Relaxed crystal structures

SnGeTe2 (R3m), relaxed in HSEsol:
{"group": "R3m", "cell": {"a": 4.28, "c": 21.828}, "sites": [["Ge", "3a", 0, 0, 0], ["Sn", "3a", 0, 0, 0.5001], ["Te", "3a", 0, 0, 0.7315], ["Te", "3a", 0, 0, 0.2435]]}

PbSnTe2 (R3m), relaxed in r2SCAN:
{"group": "R3m", "cell": {"a": 4.555, "c": 22.636}, "sites": [["Pb", "3a", 0, 0, 0], ["Sn", "3a", 0, 0, 0.4992], ["Te", "3a", 0, 0, 0.7446], ["Te", "3a", 0, 0, 0.2391]]}

Ra2HgSn (Fm-3m), relaxed in r2SCAN:
{"group": "Fm-3m", "cell": {"a": 8.677}, "sites": [["Sn", "4a", 0, 0, 0], ["Hg", "4b", 0.5, 0.5, 0.5], ["Ra", "8c", 0.25, 0.25, 0.25]]}

Ra2HgSn (Amm2), relaxed in r2SCAN:
{"group": "Amm2", "cell": {"a": 5.034, "b": 5.105, "c": 13.232}, "sites": [["Ra", "2a", 0, 0, 0.135], ["Sn", "2a", 0, 0, 0.4292], ["Ra", "2b", 0.5, 0, 0.857], ["Hg", "2b", 0.5, 0, 0.5691]]}

Ra2HgSn (Pmma), relaxed in r2SCAN:
{"group": "Pmma", "cell": {"a": 4.868, "b": 5.307, "c": 13.248}, "sites": [["Ra", "2e", 0.25, 0, 0.1414], ["Sn", "2e", 0.25, 0, 0.431], ["Ra", "2f", 0.25, 0.5, 0.6374], ["Hg", "2f", 0.25, 0.5, 0.9281]]}
